Relaxed point defects in WMo2Fe3Ge3 (P3m1)

Each is one defect in a periodic cell, named by the atoms that it adds and removes. Nearby atoms may have rearranged, and its site needn't be the most stable one. Unless it was free, the lattice is the bulk crystal's, which may come from another functional.

Mo in place of one Ge atom (Fe21Ge20Mo15W7, charge -1, atomic moments summing to 1 μB), relaxed in r2SCAN:
63
Lattice="3.9485 0 -9.671 1.9742 10.2584 0 9.8712 3.4195 0" pbc="T T T"
W 5.964 3.439 -9.668
Ge 7.92 2.273 -8.074
Ge 5.931 5.713 -8.072
Ge 9.842 5.691 -8.085
Ge 7.891 9.129 -8.064
Ge 11.847 9.117 -8.07
Ge 13.816 12.532 -8.07
Mo 3.96 2.318 -8.004
Fe 9.876 3.411 -7.262
Fe 6.013 3.451 -7.251
Fe 11.784 6.832 -7.282
Fe 7.89 6.852 -7.258
Fe 5.92 10.272 -7.285
Fe 9.887 10.255 -7.261
Fe 13.827 10.26 -7.265
Mo 3.965 4.567 -6.456
Mo 7.923 4.577 -6.436
Mo 11.796 4.551 -6.445
Mo 5.916 7.957 -6.436
Mo 9.851 7.99 -6.444
Mo 7.94 11.404 -6.443
Mo 11.846 11.391 -6.446
Ge 11.844 6.85 -4.857
Ge 5.918 10.272 -4.857
Ge 5.934 3.428 -4.837
Ge 9.857 3.41 -4.827
Ge 3.942 6.849 -4.827
Ge 7.892 6.85 -4.83
Ge 9.878 10.254 -4.82
Fe 1.957 1.151 -4.02
Fe 3.946 4.557 -4.037
Fe 7.9 4.57 -4.011
Fe 5.921 7.991 -4.033
Fe 9.872 7.972 -4.021
Fe 7.9 11.404 -4.024
Fe 11.842 11.402 -4.029
Mo 3.945 2.28 -3.249
Mo 5.924 5.701 -3.233
Mo 9.873 5.698 -3.247
Mo 3.943 9.131 -3.232
Mo 7.893 9.122 -3.23
Mo 11.847 9.107 -3.233
Mo 9.866 12.534 -3.228
Ge 1.96 1.155 -1.597
Ge 3.954 4.557 -1.627
Ge 7.897 4.563 -1.6
Ge 5.907 7.988 -1.624
Ge 9.865 7.966 -1.598
Ge 7.889 11.402 -1.61
Ge 11.838 11.389 -1.62
Fe 3.952 2.277 -0.816
Fe 1.976 5.702 -0.816
Fe 5.905 5.697 -0.825
Fe 3.948 9.119 -0.815
Fe 7.888 9.127 -0.819
Fe 9.863 12.531 -0.811
Fe 9.851 5.699 -0.725
W 5.923 3.415 -0.007
W 3.941 6.84 -0.012
W 7.842 6.85 -0.009
W 9.866 10.243 -0.007
W 5.917 10.259 -0.006
W 11.836 13.643 -0.016

Fe in place of one W atom (Fe22Ge21Mo14W6, charge -2, atomic moments summing to 1.9 μB), loosely relaxed in r2SCAN:
63
Lattice="3.9485 0 -9.671 1.9742 10.2584 0 9.8712 3.4195 0" pbc="T T T"
W 9.895 3.415 -9.658
W 11.859 6.827 -9.655
W 13.818 10.272 -9.653
W 5.917 3.407 -9.646
W 7.88 6.839 -9.645
W 9.853 10.263 -9.645
Ge 3.95 2.246 -8.099
Ge 7.89 9.125 -8.056
Ge 11.848 9.118 -8.055
Ge 13.857 12.557 -8.112
Ge 7.904 2.286 -8.047
Ge 5.916 5.692 -8.043
Ge 9.869 5.705 -8.05
Fe 9.873 3.42 -7.255
Fe 5.925 3.427 -7.23
Fe 7.898 6.831 -7.24
Fe 11.85 6.841 -7.239
Fe 5.932 10.257 -7.215
Fe 9.885 10.261 -7.242
Fe 13.817 10.261 -7.237
Mo 11.853 4.548 -6.457
Mo 5.924 7.98 -6.457
Mo 7.881 11.389 -6.457
Mo 3.948 4.546 -6.439
Mo 7.901 4.55 -6.43
Mo 9.873 7.985 -6.443
Mo 11.863 11.408 -6.441
Ge 9.876 3.428 -4.868
Ge 5.92 3.415 -4.817
Ge 3.954 6.829 -4.821
Ge 7.901 6.831 -4.827
Ge 11.85 6.839 -4.823
Ge 5.906 10.256 -4.825
Ge 9.874 10.281 -4.831
Fe 1.965 1.139 -3.994
Fe 3.952 4.559 -4.009
Fe 7.908 4.553 -3.99
Fe 5.952 7.954 -4.013
Fe 9.875 8.028 -4.028
Fe 7.854 11.379 -4.023
Fe 11.855 11.413 -4.002
Mo 3.93 2.267 -3.204
Mo 5.942 5.68 -3.203
Mo 9.876 5.798 -3.212
Mo 4.028 9.071 -3.218
Mo 7.89 9.12 -3.219
Mo 11.852 9.132 -3.204
Mo 9.787 12.489 -3.214
Fe 9.876 3.42 -2.398
Ge 3.954 4.558 -1.58
Ge 5.928 7.972 -1.569
Ge 9.87 8.022 -1.584
Ge 7.862 11.38 -1.587
Ge 1.989 1.163 -1.544
Ge 7.899 4.561 -1.521
Ge 11.834 11.374 -1.548
Fe 9.885 5.783 -0.856
Fe 9.803 12.487 -0.861
Fe 3.954 2.282 -0.782
Fe 1.981 5.692 -0.784
Fe 5.924 5.704 -0.783
Fe 3.941 9.124 -0.801
Fe 7.89 9.12 -0.791

Fe in place of one W atom (Fe22Ge21Mo14W6, charge -4, atomic moments summing to 2 μB), loosely relaxed in r2SCAN:
63
Lattice="3.9485 0 -9.671 1.9742 10.2584 0 9.8712 3.4195 0" pbc="T T T"
W 5.904 3.415 -9.651
W 9.888 3.396 -9.657
W 7.899 6.843 -9.652
W 11.874 6.835 -9.661
W 9.854 10.243 -9.653
W 13.813 10.28 -9.662
Ge 3.953 2.184 -8.124
Ge 5.919 5.703 -8.053
Ge 11.85 9.12 -8.064
Ge 7.826 9.16 -8.1
Ge 13.909 12.588 -8.134
Ge 7.895 2.282 -8.048
Ge 9.878 5.697 -8.049
Fe 7.904 6.839 -7.25
Fe 11.861 6.842 -7.253
Fe 9.88 10.254 -7.257
Fe 5.917 3.434 -7.238
Fe 9.873 3.409 -7.246
Fe 13.814 10.267 -7.247
Fe 5.926 10.255 -7.071
Mo 3.951 4.541 -6.458
Mo 5.925 7.997 -6.451
Mo 9.868 7.987 -6.464
Mo 7.87 11.383 -6.454
Mo 11.866 11.406 -6.454
Mo 11.87 4.539 -6.449
Mo 7.897 4.552 -6.438
Ge 5.92 3.411 -4.822
Ge 9.876 3.429 -4.843
Ge 3.965 6.825 -4.833
Ge 7.906 6.835 -4.838
Ge 11.844 6.843 -4.84
Ge 5.907 10.247 -4.771
Ge 9.866 10.285 -4.847
Fe 9.877 8.036 -4.05
Fe 1.965 1.147 -3.987
Fe 3.95 4.557 -4.016
Fe 7.901 4.56 -4.005
Fe 5.962 7.944 -4.007
Fe 7.852 11.384 -4.019
Fe 11.856 11.401 -4.018
Mo 3.93 2.273 -3.207
Mo 5.937 5.681 -3.21
Mo 9.879 5.773 -3.234
Mo 3.993 9.079 -3.227
Mo 7.895 9.115 -3.225
Mo 11.854 9.13 -3.222
Mo 9.819 12.498 -3.235
Fe 9.839 3.439 -2.105
Ge 3.953 4.556 -1.582
Ge 5.948 7.959 -1.59
Ge 9.876 8.036 -1.61
Ge 7.85 11.373 -1.605
Ge 2.007 1.168 -1.525
Ge 7.864 4.579 -1.498
Ge 11.839 11.357 -1.532
Fe 9.89 5.841 -0.866
Fe 9.759 12.458 -0.868
Fe 3.954 2.283 -0.783
Fe 1.985 5.695 -0.797
Fe 5.916 5.702 -0.783
Fe 4.004 9.087 -0.84
Fe 7.894 9.116 -0.8

Fe in place of one W atom (Fe22Ge21Mo14W6, charge -1, atomic moments summing to 4.9 μB), loosely relaxed in r2SCAN:
63
Lattice="3.9485 0 -9.671 1.9742 10.2584 0 9.8712 3.4195 0" pbc="T T T"
W 11.837 6.825 -9.656
W 9.871 10.262 -9.65
W 13.829 10.26 -9.654
W 5.925 3.392 -9.649
W 9.885 3.438 -9.646
W 7.878 6.839 -9.65
Ge 3.948 2.279 -8.069
Ge 5.914 5.686 -8.051
Ge 7.894 9.127 -8.064
Ge 11.848 9.118 -8.061
Ge 13.817 12.536 -8.066
Ge 7.908 2.282 -8.047
Ge 9.859 5.711 -8.045
Fe 5.927 3.423 -7.241
Fe 9.864 3.425 -7.244
Fe 7.89 6.836 -7.245
Fe 11.841 6.844 -7.243
Fe 5.92 10.263 -7.249
Fe 9.885 10.261 -7.238
Fe 13.815 10.252 -7.24
Mo 11.848 4.556 -6.467
Mo 5.92 7.982 -6.468
Mo 7.884 11.388 -6.466
Mo 3.945 4.552 -6.442
Mo 7.89 4.56 -6.441
Mo 9.87 7.988 -6.446
Mo 11.849 11.399 -6.434
Ge 9.873 3.426 -4.855
Ge 5.911 3.421 -4.83
Ge 3.945 6.835 -4.826
Ge 11.854 6.837 -4.827
Ge 7.892 6.852 -4.839
Ge 5.914 10.261 -4.834
Ge 9.871 10.271 -4.825
Fe 1.965 1.14 -4
Fe 3.947 4.561 -4.017
Fe 7.897 4.568 -4.02
Fe 5.951 7.963 -4.025
Fe 9.88 8.011 -4.024
Fe 7.871 11.389 -4.022
Fe 11.847 11.418 -3.998
Mo 9.859 5.763 -3.263
Mo 3.945 2.272 -3.216
Mo 7.835 2.257 -3.246
Mo 5.918 5.7 -3.223
Mo 4.015 9.087 -3.24
Mo 7.894 9.123 -3.222
Mo 11.844 9.113 -3.211
Fe 9.894 3.412 -2.172
Ge 3.953 4.558 -1.592
Ge 7.836 4.598 -1.567
Ge 5.936 7.975 -1.591
Ge 9.866 7.975 -1.587
Ge 7.896 11.396 -1.584
Ge 2.038 1.172 -1.54
Ge 11.85 11.33 -1.539
Fe 3.98 2.291 -0.786
Fe 1.968 5.662 -0.79
Fe 5.907 5.715 -0.781
Fe 9.867 5.691 -0.815
Fe 3.983 9.109 -0.791
Fe 7.908 9.119 -0.801
Fe 9.867 12.544 -0.81

Fe in place of one W atom (Fe22Ge21Mo14W6, charge -3, atomic moments summing to 1.1 μB), loosely relaxed in r2SCAN:
63
Lattice="3.9485 0 -9.671 1.9742 10.2584 0 9.8712 3.4195 0" pbc="T T T"
W 5.906 3.409 -9.653
W 9.887 3.411 -9.655
W 7.895 6.847 -9.653
W 11.867 6.83 -9.659
W 9.852 10.242 -9.654
W 13.817 10.28 -9.66
Ge 3.952 2.197 -8.103
Ge 11.848 9.121 -8.061
Ge 7.825 9.163 -8.102
Ge 13.895 12.583 -8.113
Ge 7.895 2.279 -8.045
Ge 5.917 5.705 -8.048
Ge 9.875 5.702 -8.043
Fe 9.87 3.411 -7.251
Fe 7.903 6.845 -7.255
Fe 11.86 6.843 -7.255
Fe 9.877 10.252 -7.256
Fe 13.811 10.27 -7.253
Fe 5.915 3.432 -7.248
Fe 5.92 10.261 -7.07
Mo 3.949 4.549 -6.458
Mo 9.868 7.986 -6.461
Mo 11.855 11.402 -6.45
Mo 11.865 4.542 -6.444
Mo 7.892 4.559 -6.444
Mo 5.922 8.001 -6.448
Mo 7.87 11.38 -6.448
Ge 5.912 3.414 -4.831
Ge 9.876 3.428 -4.85
Ge 3.956 6.828 -4.835
Ge 7.899 6.843 -4.842
Ge 11.848 6.841 -4.838
Ge 5.911 10.256 -4.771
Ge 9.868 10.278 -4.842
Fe 1.964 1.15 -3.98
Fe 3.946 4.56 -4.019
Fe 7.895 4.564 -4.017
Fe 5.959 7.949 -4.006
Fe 9.88 8.027 -4.04
Fe 7.863 11.386 -4.007
Fe 11.852 11.402 -4.011
Mo 3.937 2.276 -3.206
Mo 5.925 5.687 -3.221
Mo 9.869 5.767 -3.246
Mo 4 9.077 -3.234
Mo 7.898 9.116 -3.219
Mo 11.847 9.12 -3.22
Mo 9.816 12.507 -3.249
Fe 9.871 3.422 -2.148
Ge 3.952 4.559 -1.583
Ge 5.95 7.96 -1.588
Ge 9.872 8.011 -1.597
Ge 7.87 11.384 -1.589
Ge 2.032 1.171 -1.532
Ge 7.841 4.593 -1.547
Ge 11.846 11.331 -1.544
Fe 9.875 5.76 -0.851
Fe 9.819 12.507 -0.858
Fe 3.961 2.286 -0.776
Fe 1.977 5.685 -0.786
Fe 5.918 5.704 -0.776
Fe 4.003 9.086 -0.84
Fe 7.901 9.118 -0.791

Fe in place of one Mo atom (Fe22Ge21Mo13W7, charge -2), loosely relaxed in r2SCAN:
63
Lattice="3.9485 0 -9.671 1.9742 10.2584 0 9.8712 3.4195 0" pbc="T T T"
W 3.959 0.004 -9.663
W 5.92 3.404 -9.662
W 9.868 3.411 -9.668
W 7.897 6.841 -9.663
W 11.851 6.834 -9.667
W 9.862 10.263 -9.657
W 13.816 10.256 -9.667
Ge 7.874 2.264 -8.051
Ge 5.92 5.698 -8.059
Ge 9.874 5.699 -8.058
Ge 11.841 9.117 -8.06
Ge 13.816 12.537 -8.064
Ge 3.982 2.255 -8.044
Ge 7.891 9.156 -8.044
Fe 5.929 3.41 -7.256
Fe 9.868 3.417 -7.26
Fe 7.897 6.842 -7.26
Fe 11.854 6.838 -7.256
Fe 5.912 10.253 -7.261
Fe 9.87 10.266 -7.251
Fe 13.82 10.256 -7.263
Fe 5.947 1.154 -6.43
Mo 3.954 4.539 -6.45
Mo 7.894 4.536 -6.448
Mo 11.862 4.562 -6.445
Mo 5.931 7.991 -6.447
Mo 9.853 7.993 -6.444
Mo 11.83 11.401 -6.447
Ge 5.925 3.395 -4.855
Ge 5.949 10.276 -4.867
Ge 9.842 10.281 -4.854
Ge 9.88 3.423 -4.839
Ge 3.951 6.842 -4.845
Ge 7.89 6.827 -4.836
Ge 11.835 6.847 -4.835
Fe 1.973 1.141 -4.032
Fe 3.947 4.562 -4.033
Fe 7.899 4.556 -4.024
Fe 5.927 7.982 -4.027
Fe 9.862 7.984 -4.031
Fe 7.897 11.404 -4.028
Fe 11.846 11.397 -4.029
Mo 3.957 2.272 -3.25
Mo 5.923 5.692 -3.228
Mo 9.871 5.697 -3.231
Mo 3.953 9.12 -3.23
Mo 7.893 9.124 -3.246
Mo 11.844 9.12 -3.235
Mo 9.87 12.532 -3.24
Ge 1.979 1.142 -1.619
Ge 3.945 4.557 -1.604
Ge 7.897 4.551 -1.602
Ge 5.924 7.981 -1.602
Ge 9.869 7.984 -1.608
Ge 7.892 11.396 -1.606
Ge 11.84 11.402 -1.604
Fe 3.947 2.277 -0.806
Fe 1.973 5.701 -0.802
Fe 5.926 5.697 -0.804
Fe 9.873 5.699 -0.809
Fe 3.947 9.121 -0.808
Fe 7.898 9.12 -0.797
Fe 9.864 12.533 -0.801

Fe in place of one Mo atom (Fe22Ge21Mo13W7, charge -4, atomic moments summing to 2 μB), loosely relaxed in r2SCAN:
63
Lattice="3.9485 0 -9.671 1.9742 10.2584 0 9.8712 3.4195 0" pbc="T T T"
W 5.928 3.497 -9.669
W 7.905 6.848 -9.663
W 9.912 10.212 -9.669
W 13.818 10.256 -9.665
W 9.848 3.413 -9.64
W 11.858 6.819 -9.646
Fe 5.904 1.176 -8.605
Ge 5.924 5.762 -8.067
Ge 13.78 12.518 -8.059
Ge 7.926 2.307 -7.962
Ge 9.872 5.697 -8.037
Ge 7.89 9.076 -7.993
Ge 11.871 9.099 -8.048
Ge 3.918 2.301 -7.945
Fe 5.938 3.572 -7.302
Fe 5.833 10.189 -7.316
Fe 9.925 10.212 -7.296
Fe 13.814 10.262 -7.252
Fe 9.881 3.423 -7.237
Fe 7.901 6.837 -7.247
Fe 11.837 6.842 -7.237
Mo 11.863 4.54 -6.437
Mo 3.979 4.557 -6.436
Mo 7.874 4.555 -6.431
Mo 5.918 8.004 -6.437
Mo 9.873 7.984 -6.43
Mo 11.822 11.377 -6.432
Ge 5.928 3.327 -4.883
Ge 6.01 10.308 -4.894
Ge 9.794 10.305 -4.873
Ge 9.868 3.421 -4.821
Ge 3.954 6.841 -4.835
Ge 7.892 6.846 -4.823
Ge 11.851 6.839 -4.821
Fe 1.977 1.133 -4.023
Fe 3.964 4.562 -4.02
Fe 7.893 4.577 -4.008
Fe 5.917 7.988 -4.018
Fe 9.877 7.98 -4.021
Fe 11.851 11.391 -4.028
Fe 7.897 11.399 -3.844
Mo 3.969 2.261 -3.23
Mo 5.927 5.681 -3.237
Mo 9.869 5.693 -3.224
Mo 3.964 9.121 -3.238
Mo 7.899 9.138 -3.229
Mo 11.844 9.124 -3.246
Mo 9.844 12.524 -3.232
Ge 1.98 1.146 -1.63
Ge 7.893 4.549 -1.592
Ge 3.948 4.558 -1.608
Ge 5.943 7.962 -1.607
Ge 9.879 7.973 -1.611
Ge 11.839 11.42 -1.621
Ge 7.878 11.389 -1.542
Fe 3.934 2.28 -0.753
Fe 5.925 5.693 -0.793
Fe 9.879 5.696 -0.773
Fe 1.98 5.753 -0.828
Fe 3.958 9.113 -0.801
Fe 7.936 9.084 -0.785
Fe 9.827 12.521 -0.795
W 11.799 13.64 -0.01

Fe in place of one Mo atom (Fe22Ge21Mo13W7, charge -1, atomic moments summing to 3 μB), relaxed in r2SCAN:
63
Lattice="3.9485 0 -9.671 1.9742 10.2584 0 9.8712 3.4195 0" pbc="T T T"
W 9.87 3.415 -9.666
W 7.896 6.836 -9.669
W 13.818 10.257 -9.665
Ge 3.958 2.274 -8.067
Ge 7.89 2.273 -8.064
Ge 5.919 5.696 -8.061
Ge 9.874 5.701 -8.059
Ge 7.895 9.129 -8.065
Ge 11.839 9.119 -8.06
Ge 13.824 12.543 -8.059
Fe 5.927 3.412 -7.274
Fe 9.873 3.42 -7.253
Fe 7.897 6.841 -7.256
Fe 11.852 6.842 -7.253
Fe 5.936 10.269 -7.267
Fe 9.865 10.266 -7.267
Fe 13.819 10.261 -7.256
Mo 3.951 4.546 -6.449
Mo 7.89 4.541 -6.449
Mo 11.855 4.561 -6.444
Mo 5.927 7.984 -6.445
Mo 9.857 7.986 -6.446
Fe 7.903 11.404 -6.411
Mo 11.835 11.398 -6.446
Ge 5.937 10.267 -4.852
Ge 5.924 3.397 -4.849
Ge 9.87 3.42 -4.834
Ge 3.948 6.839 -4.839
Ge 7.893 6.836 -4.834
Ge 11.843 6.845 -4.832
Ge 9.852 10.273 -4.848
Fe 1.971 1.14 -4.035
Fe 3.95 4.563 -4.032
Fe 7.895 4.563 -4.028
Fe 5.923 7.979 -4.03
Fe 9.87 7.982 -4.032
Fe 7.893 11.395 -3.977
Fe 11.847 11.396 -4.028
Mo 3.953 2.272 -3.239
Mo 5.923 5.689 -3.233
Mo 9.867 5.698 -3.234
Mo 3.952 9.116 -3.236
Mo 7.893 9.12 -3.231
Mo 11.843 9.118 -3.232
Mo 9.866 12.53 -3.231
Ge 1.977 1.142 -1.622
Ge 3.949 4.56 -1.608
Ge 7.897 4.554 -1.605
Ge 5.924 7.976 -1.607
Ge 9.869 7.983 -1.608
Ge 7.899 11.399 -1.59
Ge 11.842 11.402 -1.605
Fe 3.949 2.28 -0.807
Fe 1.977 5.7 -0.802
Fe 5.925 5.697 -0.803
Fe 9.873 5.699 -0.814
Fe 3.95 9.12 -0.814
Fe 7.898 9.117 -0.794
Fe 9.872 12.538 -0.792
W 0.013 0.006 -0.007
W 1.974 3.408 -0.011
W 7.897 6.835 0
W 5.914 10.261 -0.005

Fe in place of one Mo atom (Fe22Ge21Mo13W7, charge -3, atomic moments summing to 1 μB), loosely relaxed in r2SCAN:
63
Lattice="3.9485 0 -9.671 1.9742 10.2584 0 9.8712 3.4195 0" pbc="T T T"
W 13.817 10.259 -9.663
W 15.717 13.636 -9.65
W 9.843 3.407 -9.64
W 5.926 3.507 -9.648
W 11.865 6.818 -9.644
W 7.902 6.862 -9.641
W 9.945 10.213 -9.646
Fe 5.925 1.137 -8.839
Ge 3.951 2.277 -7.966
Ge 7.899 2.282 -7.969
Ge 5.925 5.75 -8.044
Ge 9.873 5.701 -8.032
Ge 7.894 9.119 -7.968
Ge 11.882 9.093 -8.044
Ge 13.771 12.517 -8.05
Fe 5.933 3.523 -7.309
Fe 5.827 10.202 -7.313
Fe 9.958 10.207 -7.303
Fe 9.862 3.424 -7.237
Fe 7.901 6.846 -7.24
Fe 11.855 6.836 -7.236
Fe 13.819 10.259 -7.246
Mo 3.967 4.548 -6.432
Mo 11.859 4.548 -6.437
Mo 7.882 4.55 -6.425
Mo 5.917 8.005 -6.433
Mo 9.869 7.989 -6.429
Mo 11.824 11.383 -6.427
Ge 5.924 3.385 -4.867
Ge 5.965 10.281 -4.883
Ge 9.833 10.281 -4.872
Ge 9.873 3.421 -4.821
Ge 3.951 6.84 -4.827
Ge 7.89 6.839 -4.819
Ge 11.844 6.845 -4.82
Fe 1.974 1.139 -4.027
Fe 3.953 4.565 -4.006
Fe 7.9 4.572 -4
Fe 5.917 7.985 -4.001
Fe 9.872 7.977 -4.011
Fe 7.9 11.405 -3.981
Fe 11.852 11.398 -4.011
Mo 3.955 2.27 -3.232
Mo 5.922 5.689 -3.218
Mo 9.872 5.692 -3.216
Mo 3.962 9.128 -3.219
Mo 7.9 9.124 -3.234
Mo 11.841 9.13 -3.23
Mo 9.854 12.529 -3.233
Ge 1.98 1.147 -1.647
Ge 3.947 4.562 -1.593
Ge 7.891 4.552 -1.586
Ge 5.928 7.974 -1.587
Ge 9.883 7.969 -1.602
Ge 7.876 11.392 -1.591
Ge 11.846 11.424 -1.601
Fe 3.936 2.279 -0.758
Fe 1.979 5.75 -0.807
Fe 5.923 5.698 -0.784
Fe 9.882 5.691 -0.764
Fe 3.954 9.134 -0.768
Fe 7.936 9.085 -0.799
Fe 9.823 12.518 -0.803

Fe in place of one Ge atom (Fe22Ge20Mo14W7, charge +2, atomic moments summing to 2.1 μB), loosely relaxed in r2SCAN:
63
Lattice="3.9485 0 -9.671 1.9742 10.2584 0 9.8712 3.4195 0" pbc="T T T"
Fe 3.953 2.281 -8.07
Ge 7.885 2.266 -8.071
Ge 5.918 5.706 -8.075
Ge 9.875 5.697 -8.078
Ge 7.888 9.131 -8.068
Ge 11.859 9.117 -8.072
Ge 13.806 12.556 -8.071
Fe 5.841 3.378 -7.288
Fe 11.945 6.786 -7.302
Fe 5.914 10.366 -7.288
Fe 9.845 3.428 -7.247
Fe 7.902 6.841 -7.247
Fe 9.876 10.239 -7.247
Fe 13.833 10.281 -7.248
Mo 9.87 7.975 -6.452
Mo 11.811 4.543 -6.429
Mo 3.956 4.596 -6.428
Mo 7.9 4.557 -6.447
Mo 5.917 7.977 -6.449
Mo 7.919 11.388 -6.425
Mo 11.84 11.396 -6.443
Ge 5.92 3.422 -4.838
Ge 9.854 3.408 -4.822
Ge 7.894 6.847 -4.834
Ge 11.86 6.838 -4.845
Ge 3.944 6.863 -4.823
Ge 9.882 10.248 -4.822
Ge 5.916 10.279 -4.836
Fe 1.956 1.15 -4.019
Fe 3.954 4.574 -4.036
Fe 7.903 4.572 -4.035
Fe 5.926 7.993 -4.048
Fe 9.877 7.964 -4.039
Fe 7.904 11.402 -4.031
Fe 11.842 11.399 -4.029
Mo 3.946 2.283 -3.229
Mo 5.927 5.706 -3.236
Mo 9.87 5.695 -3.235
Mo 3.94 9.123 -3.229
Mo 7.896 9.116 -3.233
Mo 11.847 9.11 -3.234
Mo 9.866 12.532 -3.228
Ge 1.966 1.143 -1.591
Ge 3.959 4.57 -1.62
Ge 7.897 4.562 -1.603
Ge 5.909 7.992 -1.626
Ge 9.867 7.979 -1.601
Ge 7.889 11.4 -1.606
Ge 11.842 11.385 -1.618
Fe 3.95 2.287 -0.811
Fe 1.978 5.699 -0.811
Fe 5.922 5.706 -0.821
Fe 3.946 9.115 -0.81
Fe 7.892 9.122 -0.815
Fe 9.868 12.535 -0.814
Fe 9.862 5.698 -0.692
W 2 3.439 -0.021
W 5.917 3.422 -0.004
W 3.948 6.842 -0.005
W 7.863 6.852 -0.027
W 5.917 10.254 -0.001
W 9.869 10.258 -0.004
W 11.832 13.645 -0.021

Fe in place of one Ge atom (Fe22Ge20Mo14W7, charge -2, atomic moments summing to 4 μB), relaxed in r2SCAN:
63
Lattice="3.9485 0 -9.671 1.9742 10.2584 0 9.8712 3.4195 0" pbc="T T T"
W 3.947 0.022 -9.65
W 9.867 3.418 -9.663
W 7.891 6.837 -9.667
W 11.85 6.832 -9.66
W 9.869 10.259 -9.664
W 13.816 10.256 -9.664
W 5.895 3.405 -9.642
Fe 3.951 2.29 -8.053
Ge 7.896 2.283 -8.059
Ge 5.923 5.697 -8.059
Ge 9.868 5.7 -8.065
Ge 7.896 9.124 -8.057
Ge 11.848 9.122 -8.063
Ge 13.824 12.545 -8.054
Fe 9.875 3.42 -7.26
Fe 7.894 6.839 -7.253
Fe 11.812 6.856 -7.251
Fe 9.883 10.264 -7.256
Fe 13.824 10.263 -7.255
Fe 5.954 3.434 -7.229
Fe 5.94 10.241 -7.24
Mo 3.949 4.532 -6.458
Mo 11.865 4.579 -6.461
Mo 5.916 1.146 -6.448
Mo 7.909 4.562 -6.437
Mo 5.918 7.964 -6.436
Mo 9.859 7.988 -6.442
Mo 11.846 11.398 -6.444
Ge 5.918 3.421 -4.822
Ge 9.877 3.425 -4.836
Ge 3.944 6.833 -4.829
Ge 7.892 6.843 -4.825
Ge 11.842 6.846 -4.833
Ge 5.922 10.263 -4.828
Ge 9.866 10.271 -4.828
Fe 1.978 1.147 -4.017
Fe 3.942 4.556 -4.015
Fe 7.892 4.562 -4.015
Fe 5.92 7.982 -4.014
Fe 9.871 7.989 -4.022
Fe 7.897 11.405 -4.005
Fe 11.846 11.405 -4.02
Mo 3.946 2.28 -3.222
Mo 7.895 2.281 -3.219
Mo 5.918 5.692 -3.217
Mo 9.87 5.697 -3.236
Mo 3.948 9.122 -3.22
Mo 7.893 9.121 -3.219
Mo 11.843 9.119 -3.221
Ge 1.967 1.147 -1.599
Ge 3.933 4.553 -1.593
Ge 7.89 4.56 -1.596
Ge 5.923 7.977 -1.594
Ge 9.868 7.981 -1.601
Ge 7.894 11.406 -1.594
Ge 11.843 11.411 -1.594
Fe 3.944 2.274 -0.795
Fe 1.966 5.707 -0.798
Fe 5.908 5.692 -0.804
Fe 9.856 5.702 -0.827
Fe 3.954 9.124 -0.801
Fe 7.898 9.128 -0.805
Fe 9.866 12.541 -0.793

Fe in place of one Ge atom (Fe22Ge20Mo14W7, charge -4), loosely relaxed in r2SCAN:
63
Lattice="3.9485 0 -9.671 1.9742 10.2584 0 9.8712 3.4195 0" pbc="T T T"
W 9.866 3.419 -9.669
W 11.9 6.818 -9.657
W 13.815 10.256 -9.668
W 3.959 0.071 -9.639
W 5.842 3.381 -9.619
Ge 7.883 2.293 -8.064
Ge 5.925 5.703 -8.064
Ge 9.881 5.703 -8.069
Ge 7.893 9.126 -8.065
Ge 11.845 9.107 -8.07
Ge 13.821 12.543 -8.067
Fe 3.939 2.266 -8.048
Fe 9.873 3.412 -7.276
Fe 7.905 6.847 -7.272
Fe 11.835 6.841 -7.251
Fe 9.879 10.266 -7.28
Fe 13.81 10.264 -7.273
Fe 5.979 3.474 -7.212
Fe 5.921 10.201 -7.235
Mo 5.887 1.16 -6.503
Mo 3.971 4.537 -6.487
Mo 11.869 4.56 -6.471
Mo 9.876 7.979 -6.454
Mo 11.841 11.398 -6.456
Mo 7.905 4.568 -6.445
Mo 5.916 7.977 -6.447
Ge 9.88 3.428 -4.851
Ge 11.847 6.846 -4.85
Ge 9.853 10.279 -4.853
Ge 5.916 3.414 -4.832
Ge 3.944 6.829 -4.843
Ge 7.892 6.845 -4.839
Ge 5.927 10.26 -4.839
Fe 1.989 1.145 -4.029
Fe 3.943 4.554 -4.017
Fe 7.883 4.557 -4.025
Fe 5.92 7.984 -4.013
Fe 9.874 8 -4.035
Fe 7.89 11.406 -4.019
Fe 11.842 11.403 -4.028
Mo 9.871 5.7 -3.254
Mo 3.942 2.281 -3.232
Mo 7.895 2.281 -3.23
Mo 5.916 5.692 -3.225
Mo 3.951 9.12 -3.228
Mo 7.894 9.124 -3.23
Mo 11.841 9.122 -3.229
Ge 1.967 1.148 -1.612
Ge 3.921 4.551 -1.588
Ge 7.889 4.555 -1.612
Ge 5.934 7.971 -1.591
Ge 9.871 7.983 -1.618
Ge 7.891 11.406 -1.603
Ge 11.842 11.42 -1.593
Fe 9.855 5.705 -0.91
Fe 3.935 2.274 -0.797
Fe 1.959 5.706 -0.799
Fe 5.918 5.688 -0.804
Fe 3.956 9.127 -0.807
Fe 7.903 9.126 -0.81
Fe 9.863 12.546 -0.8
W 3.947 6.838 -0.001
W 5.92 10.26 -0.002
